Relaxed structures from a DFT study of a Si vacancy near the interface of SiO2 on Si(001) under 1.5% biaxial tension

They can include metastable forms and reference structures, such as a clean host or a free molecule. Learned potentials proposed many of the starting structures, and made any amorphous part.

A periodic cell (H6O69Si132, charge +2), relaxed in HSE06:
207
Lattice="11.0519 0 0 0 11.0519 0 0.5807 0.1501 29.684" pbc="T T T"
O 2.856 8.289 0.205
O 8.442 2.723 0.305
Si 1.699 7.187 0.641
Si 1.308 1.259 0.729
Si 4.45 4.172 0.656
Si 9.298 9.229 0.736
Si 3.975 9.425 0.659
Si 7.346 1.585 0.793
Si 7.587 7.48 0.79
Si 9.566 3.791 0.879
Si 2.873 5.487 1.878
Si 5.667 8.305 1.94
Si 8.44 5.575 1.977
Si 0.087 8.303 1.97
Si 2.845 11.036 1.992
Si 5.74 2.794 2.056
Si 8.416 10.986 2.078
Si 0.049 2.615 2.179
Si 4.277 1.373 3.31
Si 1.507 4.115 3.305
Si 4.293 6.846 3.265
Si 7.069 4.201 3.388
Si 9.855 6.862 3.361
Si 1.46 9.671 3.353
Si 6.947 9.684 3.384
Si 9.769 1.25 3.499
Si 2.887 8.243 4.616
Si 2.886 2.742 4.66
Si 8.407 2.744 4.719
Si 0.157 5.48 4.7
Si 5.631 5.516 4.704
Si 8.395 8.258 4.654
Si 5.609 11.06 4.724
Si 0.128 10.977 4.793
Si 1.513 1.362 6.046
Si 4.258 4.11 6.03
Si 9.814 4.104 6.042
Si 1.531 6.875 6.017
Si 7.022 6.894 6.032
Si 4.233 9.63 6.013
Si 7.01 1.375 6.054
Si 9.762 9.602 6.064
Si 5.628 2.733 7.387
Si 11.178 2.726 7.398
Si 2.892 5.497 7.377
Si 8.4 5.483 7.351
Si 11.167 8.224 7.366
Si 5.632 8.274 7.372
Si 2.871 11.009 7.373
Si 8.392 11.021 7.384
Si 4.261 1.325 8.714
Si 9.776 1.346 8.737
Si 1.515 4.111 8.723
Si 7.018 4.113 8.713
Si 4.271 6.877 8.731
Si 9.777 6.851 8.697
Si 1.484 9.621 8.707
Si 7.003 9.651 8.733
Si 2.918 2.727 10.048
Si 11.151 5.478 10.032
Si 8.385 8.227 10.03
Si 8.363 2.723 10.072
Si 5.663 5.495 10.072
Si 2.868 8.254 10.062
Si 5.619 11.019 10.094
Si 11.162 10.993 10.053
Si 1.535 1.329 11.351
Si 4.3 4.101 11.416
Si 9.759 4.123 11.372
Si 1.469 6.854 11.371
Si 7.034 6.87 11.436
Si 4.261 9.602 11.44
Si 9.742 9.609 11.362
Si 6.958 1.373 11.456
Si 11.152 2.692 12.608
Si 2.866 5.466 12.685
Si 11.12 8.223 12.698
Si 8.314 10.942 12.691
Si 8.423 5.493 12.784
Si 5.63 8.2 12.81
Si 2.912 11.041 12.755
Si 5.646 2.802 12.887
Si 9.765 1.28 13.875
Si 1.487 4.041 13.958
Si 1.434 9.637 13.975
Si 4.144 6.844 14.103
Si 9.777 6.911 14.141
Si 4.308 1.318 14.21
Si 7.15 4.139 14.243
Si 6.984 9.611 14.151
Si 11.127 11.032 15.239
Si 2.533 2.416 15.35
Si 8.58 2.634 15.336
Si 11.183 5.375 15.339
O 4.731 5.904 15.335
Si 2.875 8.379 15.325
Si 8.439 8.33 15.52
Si 5.701 11.036 15.577
O 1.174 1.232 15.823
Si 6.117 5.366 16.028
Si 1.421 6.961 16.434
Si 10.2 3.729 16.667
Si 7.437 1.185 16.782
Si 4.137 9.711 16.769
Si 9.596 9.968 16.764
O 2.383 2.848 16.964
Si 0.859 2.243 17.2
O 5.77 4.266 17.195
Si 7.159 7.194 17.175
O 8.519 11.095 17.259
H 3.212 10.609 17.521
O 0.978 7.391 17.902
H 9.737 4.189 17.982
O 7.045 2.117 18.062
O 10.145 9.182 18.085
Si 5.56 8.593 18.215
O 0.469 1.25 18.386
Si 6.534 3.607 18.479
Si 10.767 7.88 18.832
O 7.765 4.6 18.897
O 9.764 6.613 18.912
O 6.151 9.939 18.956
Si 8.184 6.18 19.09
O 4.948 7.617 19.371
O 5.517 3.425 19.693
Si 11.145 1.29 19.994
O 11.355 8.368 20.236
O 4.921 0.894 20.299
O 9.546 1.183 20.259
Si 5.816 10.606 20.412
O 0.669 2.713 20.456
O 7.867 6.541 20.63
O 0.772 11.012 20.624
Si 4.783 2.447 20.763
O 3.236 2.857 20.784
Si 4.699 7.872 20.97
O 7.233 11.02 21.039
O 1.77 5.067 21.067
O 5.003 9.455 21.232
Si 11.17 9.647 21.231
Si 1.83 3.446 21.328
O 3.176 7.417 21.258
Si 8.776 0.24 21.363
O 9.573 9.881 21.373
O 5.673 6.969 21.873
Si 2.438 6.197 22.037
Si 7.137 6.314 22.071
O 5.478 2.647 22.199
O 7.07 4.737 22.439
O 0.803 9.324 22.635
O 8.887 0.941 22.792
O 1.503 3.029 22.839
O 3.559 5.37 22.847
O 1.372 6.81 23.071
O 7.881 7.113 23.248
Si 6.311 3.547 23.257
H 1.935 3.45 23.588
Si 0.719 8.133 23.734
O 7.29 2.554 24.071
O 10.246 7.804 24.061
Si 8.215 1.229 24.232
O 5.324 4.243 24.33
Si 4 5.16 24.381
Si 8.796 7.356 24.562
O 7.353 10.965 24.681
O 2.757 4.336 25.031
O 4.26 6.596 25.055
O 1.472 8.596 25.062
O 9.446 1.546 25.227
O 8.906 5.944 25.356
O 5.66 8.871 25.447
O 8.202 8.563 25.475
H 2.928 10.622 25.521
Si 7.053 9.698 25.676
O 0.808 2.734 25.866
Si 4.739 7.71 26.139
Si 2.277 9.474 26.163
Si 10.365 2.265 26.344
Si 2.077 3.628 26.324
O 9.592 3.652 26.735
O 3.433 8.463 26.746
Si 9.16 5.224 26.787
O 3.216 2.709 27
O 5.447 4.173 27.133
O 5.588 6.863 27.245
O 6.995 10.359 27.156
O 1.643 4.808 27.323
O 1.233 10.045 27.273
O 10.604 1.125 27.489
O 5.419 1.462 27.499
O 10.359 6.063 27.512
O 7.769 5.339 27.598
Si 4.656 2.871 27.714
Si 6.179 5.462 27.821
Si 6.222 0.246 28.223
Si 11.275 10.883 28.232
Si 0.621 5.554 28.318
O 10.162 9.865 28.854
O 1.453 6.746 29.028
H 7.875 7.375 29.045
O 5.192 10.347 29.044
O 7.307 0.95 29.189
O 4.455 3.2 29.289
H 2.481 2.335 29.448
O 11.13 4.469 29.377
O 5.887 5.391 29.421
O 1.006 0.335 29.551

A periodic cell (H6O69Si132, charge +1, net moment 1 μB), relaxed in HSE06:
207
Lattice="11.0519 0 0 0 11.0519 0 0.5807 0.1501 29.684" pbc="T T T"
O 2.861 8.291 0.197
O 8.446 2.723 0.303
Si 1.704 7.189 0.639
Si 1.312 1.263 0.731
Si 4.461 4.17 0.66
Si 9.305 9.23 0.736
Si 3.981 9.427 0.656
Si 7.352 1.585 0.795
Si 7.593 7.481 0.79
Si 9.567 3.793 0.882
Si 2.879 5.487 1.874
Si 5.672 8.306 1.938
Si 8.444 5.575 1.981
Si 0.093 8.303 1.97
Si 2.85 11.036 1.991
Si 5.748 2.792 2.059
Si 8.423 10.986 2.078
Si 0.053 2.617 2.18
Si 4.284 1.371 3.31
Si 1.514 4.117 3.305
Si 4.298 6.847 3.264
Si 7.075 4.199 3.391
Si 9.861 6.862 3.361
Si 1.466 9.669 3.353
Si 6.953 9.684 3.383
Si 9.776 1.249 3.5
Si 2.893 8.242 4.617
Si 2.895 2.744 4.659
Si 8.413 2.741 4.721
Si 0.164 5.48 4.7
Si 5.636 5.515 4.704
Si 8.401 8.257 4.654
Si 5.615 11.059 4.724
Si 0.134 10.975 4.793
Si 1.521 1.362 6.039
Si 4.266 4.11 6.035
Si 9.822 4.101 6.041
Si 1.537 6.875 6.02
Si 7.028 6.892 6.029
Si 4.239 9.63 6.012
Si 7.016 1.374 6.058
Si 9.767 9.6 6.066
Si 8.408 5.48 7.348
Si 5.638 2.733 7.393
Si 11.188 2.721 7.393
Si 2.896 5.495 7.38
Si 11.172 8.223 7.37
Si 5.637 8.271 7.367
Si 2.878 11.013 7.369
Si 8.398 11.018 7.389
Si 4.266 1.327 8.716
Si 9.789 1.343 8.734
Si 1.522 4.101 8.724
Si 7.035 4.112 8.718
Si 9.784 6.841 8.698
Si 4.276 6.879 8.729
Si 1.488 9.632 8.702
Si 7.003 9.645 8.732
Si 11.154 5.459 10.033
Si 8.389 8.22 10.025
Si 2.921 2.723 10.058
Si 8.391 2.72 10.076
Si 5.668 5.493 10.064
Si 2.873 8.269 10.05
Si 5.619 11.015 10.092
Si 11.171 10.999 10.062
Si 1.476 6.856 11.338
Si 1.542 1.329 11.375
Si 6.978 1.366 11.434
Si 4.313 4.102 11.414
Si 9.791 4.098 11.406
Si 7.038 6.862 11.431
Si 4.242 9.622 11.447
Si 9.747 9.601 11.354
Si 11.195 2.684 12.679
Si 2.872 5.49 12.656
Si 11.117 8.195 12.674
Si 8.326 10.939 12.682
Si 8.419 5.473 12.78
Si 5.627 8.211 12.782
Si 2.902 11.052 12.796
Si 5.664 2.775 12.86
Si 9.783 1.241 13.897
Si 1.554 4.085 13.986
Si 1.396 9.612 13.96
Si 4.149 6.865 14.081
Si 9.763 6.897 14.125
Si 6.964 9.618 14.129
Si 4.276 1.392 14.216
Si 7.147 4.109 14.233
Si 8.589 2.615 15.326
Si 11.174 5.375 15.32
O 4.765 5.959 15.321
Si 2.864 8.38 15.304
Si 11.067 10.921 15.287
Si 3.087 3.038 15.454
Si 8.377 8.282 15.492
Si 5.676 11.064 15.534
O 1.092 0.893 15.988
Si 6.113 5.342 16.015
Si 1.408 6.964 16.411
Si 10.284 3.643 16.61
Si 4.139 9.715 16.738
Si 9.513 9.887 16.741
Si 7.423 1.161 16.755
O 2.428 2.766 16.963
Si 0.933 2.091 17.069
O 5.753 4.252 17.194
Si 7.148 7.149 17.169
O 8.467 11.046 17.247
H 3.228 10.581 17.538
H 9.841 4.09 17.942
O 0.97 7.412 17.879
O 7.019 2.084 18.045
O 10.054 9.12 18.087
Si 5.552 8.576 18.182
O 0.487 1.356 18.432
Si 6.534 3.578 18.46
Si 10.747 7.852 18.814
O 7.782 4.553 18.872
O 9.788 6.55 18.911
O 6.143 9.916 18.946
Si 8.203 6.132 19.061
O 4.924 7.613 19.351
O 5.527 3.411 19.693
Si 11.138 1.313 19.999
O 11.338 8.354 20.217
O 4.916 0.88 20.297
O 9.533 1.18 20.253
Si 5.811 10.591 20.393
O 0.628 2.699 20.593
O 7.875 6.5 20.605
O 0.752 11.008 20.609
Si 4.778 2.436 20.75
O 3.231 2.847 20.774
Si 4.698 7.864 20.947
O 7.223 11.01 21.033
O 1.772 5.05 21.107
O 5 9.444 21.225
Si 11.156 9.641 21.201
Si 8.77 0.23 21.343
O 3.18 7.406 21.261
Si 1.84 3.427 21.372
O 9.559 9.868 21.364
O 5.683 6.962 21.847
Si 2.447 6.191 22.048
Si 7.144 6.3 22.042
O 5.466 2.641 22.196
O 7.068 4.728 22.434
O 0.794 9.314 22.608
O 8.883 0.923 22.783
O 1.602 3.021 22.904
O 3.578 5.377 22.862
O 1.388 6.81 23.089
Si 6.309 3.537 23.245
O 7.89 7.1 23.223
H 2.036 3.481 23.628
Si 0.721 8.14 23.719
O 7.292 2.548 24.061
O 10.252 7.802 24.06
Si 8.221 1.225 24.218
O 5.336 4.234 24.335
Si 4.023 5.162 24.389
Si 8.797 7.35 24.54
O 7.359 10.967 24.687
O 1.471 8.623 25.046
O 2.779 4.35 25.054
O 4.287 6.597 25.063
O 9.456 1.55 25.212
O 8.907 5.941 25.344
O 8.197 8.554 25.458
O 5.66 8.881 25.46
H 2.943 10.631 25.531
Si 7.06 9.698 25.675
O 0.817 2.739 25.874
Si 4.744 7.715 26.148
Si 2.279 9.481 26.155
Si 10.37 2.266 26.334
Si 2.088 3.629 26.334
O 9.593 3.652 26.725
O 3.426 8.46 26.741
Si 9.165 5.225 26.775
O 3.226 2.704 27.005
O 5.452 4.178 27.134
O 7.011 10.356 27.159
O 1.654 4.803 27.338
O 5.59 6.871 27.259
O 1.235 10.05 27.268
O 10.602 1.124 27.479
O 5.435 1.463 27.494
O 10.368 6.061 27.497
O 7.775 5.345 27.589
Si 4.668 2.87 27.714
Si 6.186 5.466 27.823
Si 6.233 0.244 28.222
Si 11.278 10.888 28.228
Si 0.623 5.556 28.318
O 10.168 9.868 28.852
O 1.452 6.753 29.025
H 7.885 7.375 29.045
O 5.198 10.348 29.037
O 7.315 0.949 29.189
O 4.469 3.197 29.289
O 11.124 4.476 29.376
O 5.901 5.387 29.424
O 1.011 0.346 29.541
H 2.489 2.34 29.452

A periodic cell (H6O69Si132, charge +1, net moment 1 μB), relaxed in HSE06:
207
Lattice="11.0519 0 0 0 11.0519 0 0.5807 0.1501 29.684" pbc="T T T"
O 2.861 8.275 0.198
O 8.448 2.705 0.304
Si 1.704 7.176 0.643
Si 1.306 1.246 0.737
Si 4.455 4.165 0.661
Si 9.297 9.213 0.727
Si 3.98 9.412 0.654
Si 7.349 1.571 0.795
Si 7.589 7.46 0.785
Si 9.568 3.776 0.884
Si 2.875 5.473 1.877
Si 5.668 8.285 1.934
Si 8.438 5.554 1.978
Si 0.086 8.285 1.964
Si 2.845 11.014 1.99
Si 5.74 2.774 2.051
Si 8.417 10.965 2.074
Si 0.053 2.601 2.185
Si 4.281 1.347 3.304
Si 1.515 4.097 3.306
Si 4.297 6.824 3.263
Si 1.461 9.643 3.349
Si 7.07 4.171 3.385
Si 9.858 6.838 3.355
Si 6.951 9.659 3.379
Si 9.774 1.222 3.494
Si 2.885 8.212 4.612
Si 8.396 8.227 4.648
Si 2.893 2.715 4.654
Si 8.406 2.709 4.713
Si 0.158 5.454 4.696
Si 5.628 5.48 4.698
Si 5.609 11.03 4.717
Si 0.127 10.943 4.789
Si 1.518 1.329 6.028
Si 4.259 4.077 6.036
Si 9.817 4.066 6.03
Si 1.53 6.843 6.018
Si 7.026 6.849 6.015
Si 4.234 9.597 6.001
Si 7.012 1.338 6.051
Si 9.762 9.564 6.062
Si 8.407 5.441 7.34
Si 5.626 8.217 7.343
Si 5.637 2.699 7.388
Si 11.18 2.682 7.378
Si 2.877 5.454 7.381
Si 11.165 8.186 7.37
Si 2.87 10.977 7.355
Si 8.387 10.976 7.382
Si 4.259 1.287 8.698
Si 9.788 1.301 8.72
Si 1.494 4.058 8.725
Si 7.041 4.072 8.713
Si 4.265 6.837 8.717
Si 9.781 6.795 8.699
Si 1.483 9.598 8.693
Si 6.996 9.573 8.703
Si 2.903 2.676 10.039
Si 5.662 5.451 10.047
Si 2.86 8.226 10.039
Si 8.38 8.166 10.021
Si 5.604 10.934 10.039
Si 8.402 2.675 10.068
Si 11.129 5.41 10.056
Si 11.162 10.957 10.054
Si 6.993 1.25 11.345
Si 1.471 6.815 11.336
Si 9.748 9.544 11.344
Si 1.528 1.288 11.368
Si 4.309 4.046 11.377
Si 7.019 6.815 11.431
Si 4.228 9.579 11.429
Si 9.762 4.054 11.456
Si 2.906 5.473 12.638
Si 5.645 2.603 12.717
Si 11.224 2.66 12.705
Si 11.088 8.128 12.679
Si 8.34 10.889 12.667
Si 8.321 5.399 12.834
Si 5.63 8.197 12.764
Si 2.866 10.982 12.78
Si 9.794 1.201 13.884
Si 1.618 4.078 13.987
Si 1.365 9.549 13.971
Si 9.719 6.828 14.134
Si 4.176 6.863 14.076
Si 6.968 9.589 14.123
Si 4.254 1.312 14.155
Si 7.009 3.888 14.162
Si 8.582 2.562 15.303
Si 11.195 5.356 15.31
O 4.872 6.015 15.32
Si 2.876 8.353 15.31
Si 11.069 10.9 15.297
Si 3.254 3.069 15.418
Si 8.356 8.245 15.498
Si 5.676 11.042 15.508
Si 5.25 4.457 15.679
O 1.12 0.87 15.967
Si 1.401 6.964 16.417
Si 10.297 3.612 16.571
Si 7.419 1.145 16.75
Si 4.124 9.729 16.729
Si 9.499 9.873 16.743
O 2.503 2.771 16.892
Si 1.005 2.099 17.019
O 5.729 4.333 17.235
Si 7.185 7.362 17.328
O 8.445 11.021 17.263
H 3.192 10.626 17.465
H 9.855 4.05 17.907
O 0.982 7.412 17.89
O 7.004 2.123 17.998
O 10.076 9.127 18.082
Si 5.543 8.7 18.242
O 0.567 1.413 18.415
Si 6.547 3.619 18.448
O 7.801 4.592 18.834
Si 10.759 7.863 18.823
O 9.804 6.558 18.918
O 6.051 10.08 18.977
Si 8.213 6.163 19.085
O 4.94 7.723 19.412
O 5.588 3.445 19.719
Si 11.18 1.373 19.974
O 9.57 1.253 20.234
O 11.34 8.392 20.221
O 4.867 0.956 20.394
Si 5.795 10.694 20.457
O 0.659 2.765 20.567
O 7.906 6.489 20.64
O 0.767 11.055 20.592
Si 4.785 2.527 20.786
O 3.253 2.985 20.769
Si 4.736 7.942 21.012
O 7.235 11.131 21.021
O 1.767 5.144 21.115
Si 11.155 9.694 21.186
Si 8.789 0.315 21.325
O 3.216 7.486 21.324
O 5.057 9.515 21.314
O 9.558 9.939 21.332
Si 1.844 3.518 21.363
O 5.721 7.011 21.884
Si 2.463 6.259 22.073
Si 7.176 6.335 22.079
O 5.457 2.725 22.236
O 7.097 4.772 22.499
O 0.772 9.37 22.604
O 8.899 0.986 22.778
O 1.591 3.089 22.887
O 3.58 5.412 22.876
O 1.406 6.875 23.115
O 7.944 7.15 23.235
Si 6.319 3.585 23.293
H 2.031 3.53 23.619
Si 0.741 8.211 23.732
O 7.287 2.567 24.092
O 10.288 7.856 24.126
Si 8.225 1.246 24.217
O 5.344 4.286 24.377
Si 4.015 5.192 24.406
Si 8.829 7.383 24.568
O 7.369 10.973 24.668
O 1.525 8.724 25.026
O 2.773 4.362 25.054
O 4.256 6.627 25.085
O 9.453 1.552 25.223
O 8.926 5.963 25.354
O 8.207 8.575 25.485
O 5.667 8.889 25.457
H 2.991 10.706 25.611
Si 7.064 9.715 25.669
O 0.813 2.737 25.87
Si 4.745 7.738 26.161
Si 2.31 9.538 26.181
Si 10.367 2.272 26.34
Si 2.081 3.633 26.328
O 9.595 3.661 26.727
Si 9.163 5.233 26.782
O 3.441 8.498 26.764
O 3.218 2.707 27
O 5.44 4.183 27.143
O 7.004 10.378 27.149
O 1.641 4.803 27.333
O 5.587 6.88 27.267
O 1.239 10.07 27.285
O 10.598 1.134 27.492
O 5.42 1.467 27.504
O 10.357 6.064 27.524
O 7.765 5.345 27.582
Si 4.654 2.875 27.717
Si 6.178 5.47 27.827
Si 6.223 0.247 28.222
Si 11.264 10.892 28.238
Si 0.619 5.548 28.326
O 10.155 9.859 28.845
O 1.454 6.74 29.029
H 7.88 7.356 29.04
O 5.197 10.338 29.036
O 7.31 0.944 29.188
O 4.449 3.201 29.291
H 2.485 2.306 29.444
O 11.13 4.459 29.381
O 5.898 5.383 29.428
O 0.977 0.337 29.569

A periodic cell (H6O69Si132), relaxed in HSE06:
207
Lattice="11.0519 0 0 0 11.0519 0 0.5807 0.1501 29.684" pbc="T T T"
O 2.854 8.303 0.19
O 8.439 2.734 0.299
Si 1.699 7.2 0.637
Si 1.31 1.275 0.73
Si 4.462 4.181 0.662
Si 9.303 9.243 0.737
Si 3.975 9.439 0.654
Si 7.347 1.594 0.796
Si 7.591 7.493 0.791
Si 9.559 3.805 0.881
Si 2.877 5.499 1.872
Si 5.667 8.32 1.936
Si 8.439 5.587 1.983
Si 0.091 8.314 1.971
Si 2.845 11.048 1.992
Si 5.745 2.802 2.061
Si 8.419 10.997 2.08
Si 0.046 2.627 2.178
Si 4.279 1.384 3.313
Si 1.51 4.128 3.303
Si 4.296 6.86 3.265
Si 7.07 4.211 3.394
Si 9.857 6.874 3.363
Si 1.464 9.68 3.355
Si 6.948 9.696 3.385
Si 9.771 1.261 3.502
Si 2.89 8.253 4.621
Si 2.891 2.759 4.662
Si 8.409 2.755 4.724
Si 0.162 5.492 4.702
Si 5.633 5.529 4.707
Si 8.397 8.269 4.658
Si 5.612 11.072 4.727
Si 0.131 10.986 4.795
Si 1.518 1.374 6.042
Si 4.258 4.131 6.04
Si 9.819 4.113 6.045
Si 1.534 6.886 6.025
Si 7.028 6.902 6.036
Si 4.237 9.642 6.017
Si 7.012 1.388 6.061
Si 9.764 9.611 6.07
Si 11.184 2.733 7.396
Si 5.634 2.756 7.392
Si 2.887 5.511 7.396
Si 8.413 5.494 7.359
Si 11.171 8.236 7.376
Si 5.633 8.279 7.371
Si 2.875 11.027 7.373
Si 8.395 11.031 7.391
Si 4.262 1.351 8.712
Si 9.789 1.354 8.738
Si 1.51 4.109 8.737
Si 7.032 4.129 8.723
Si 4.265 6.902 8.744
Si 9.796 6.851 8.714
Si 1.485 9.646 8.709
Si 7.004 9.651 8.729
Si 8.395 8.231 10.027
Si 2.91 2.731 10.067
Si 8.392 2.732 10.076
Si 5.659 5.508 10.069
Si 11.163 5.473 10.068
Si 2.864 8.298 10.076
Si 5.617 11.032 10.069
Si 11.169 11.009 10.071
Si 1.532 1.336 11.397
Si 6.983 1.355 11.414
Si 4.296 4.116 11.413
Si 9.768 4.113 11.426
Si 1.505 6.857 11.383
Si 7.019 6.898 11.425
Si 9.755 9.605 11.366
Si 4.24 9.683 11.447
Si 11.188 2.704 12.69
Si 2.959 5.554 12.72
Si 11.115 8.192 12.694
Si 8.332 10.946 12.688
Si 5.658 2.753 12.809
Si 8.357 5.478 12.786
Si 5.604 8.263 12.755
Si 2.9 11.083 12.845
Si 9.781 1.246 13.909
Si 1.552 4.13 13.954
Si 1.464 9.538 13.997
Si 9.706 6.897 14.119
Si 6.949 9.63 14.122
Si 7.036 4.113 14.208
Si 4.456 6.751 14.164
Si 4.28 1.46 14.257
Si 8.522 2.627 15.308
Si 11.148 5.393 15.283
Si 2.999 8.242 15.284
Si 11.066 10.857 15.257
Si 3.112 3.203 15.485
Si 8.243 8.185 15.504
Si 5.665 11.076 15.545
O 4.06 4.495 15.778
Si 5.637 5.129 15.882
O 1.05 0.839 16.01
Si 1.435 6.931 16.388
Si 10.253 3.645 16.553
Si 4.117 9.706 16.725
Si 9.472 9.799 16.677
Si 7.438 1.133 16.774
O 2.39 2.783 16.919
Si 0.907 2.095 17.021
Si 6.888 6.975 17.084
O 6.006 4.077 17.156
O 8.483 10.996 17.188
H 3.16 10.568 17.474
H 9.848 4.099 17.895
O 0.957 7.364 17.855
O 10.075 9.114 18.04
O 7.147 1.966 18.153
Si 5.514 8.555 18.174
O 0.484 1.422 18.427
Si 6.656 3.485 18.483
O 9.696 6.566 18.815
Si 10.714 7.818 18.755
O 7.863 4.479 18.967
Si 8.125 6.097 19.004
O 6.159 9.862 18.967
O 4.848 7.62 19.356
O 5.587 3.36 19.683
Si 11.139 1.295 19.981
O 11.288 8.295 20.182
O 4.914 0.85 20.298
O 9.535 1.163 20.252
Si 5.812 10.562 20.394
O 0.738 10.955 20.537
O 7.827 6.523 20.557
Si 4.799 2.414 20.724
O 0.639 2.64 20.656
O 3.253 2.847 20.726
Si 4.664 7.86 20.951
O 7.216 10.996 21.05
O 1.761 5.012 21.135
Si 11.138 9.597 21.144
O 4.987 9.433 21.245
Si 8.768 0.211 21.332
O 3.147 7.4 21.289
O 9.55 9.845 21.349
Si 1.872 3.385 21.377
O 5.652 6.95 21.845
Si 7.124 6.302 21.998
Si 2.428 6.169 22.059
O 5.451 2.63 22.192
O 7.058 4.729 22.404
O 0.792 9.278 22.552
O 8.894 0.896 22.78
O 1.708 2.96 22.917
O 3.573 5.37 22.869
O 1.366 6.779 23.107
Si 6.307 3.537 23.217
O 7.881 7.094 23.19
H 2.117 3.459 23.628
Si 0.708 8.135 23.69
O 7.303 2.553 24.03
O 10.235 7.819 24.045
Si 8.223 1.227 24.2
O 5.35 4.233 24.326
Si 4.036 5.16 24.387
Si 8.779 7.354 24.507
O 7.349 10.98 24.687
O 1.457 8.645 25.011
O 2.797 4.353 25.069
O 4.299 6.598 25.058
O 9.453 1.559 25.201
O 8.9 5.951 25.325
O 8.173 8.555 25.431
O 5.641 8.899 25.466
H 2.938 10.637 25.524
Si 7.049 9.708 25.666
O 0.814 2.751 25.874
Si 4.733 7.723 26.142
Si 2.263 9.486 26.133
Si 10.364 2.277 26.323
Si 2.088 3.637 26.337
O 9.585 3.664 26.71
O 3.402 8.455 26.722
Si 9.158 5.238 26.757
O 3.218 2.706 27.018
O 5.441 4.189 27.131
O 1.218 10.055 27.245
O 7.01 10.361 27.155
O 1.65 4.812 27.339
O 5.577 6.884 27.262
O 10.594 1.135 27.47
O 5.435 1.473 27.49
O 10.364 6.07 27.481
O 7.767 5.359 27.57
Si 4.665 2.878 27.715
Si 6.179 5.477 27.818
Si 6.231 0.251 28.218
Si 11.275 10.899 28.216
Si 0.614 5.567 28.313
O 10.168 9.884 28.852
O 1.442 6.763 29.022
H 7.885 7.386 29.044
O 5.192 10.356 29.03
O 7.311 0.957 29.187
O 4.476 3.204 29.29
O 11.109 4.488 29.367
O 5.904 5.394 29.418
O 1.025 0.363 29.515
H 2.491 2.364 29.466
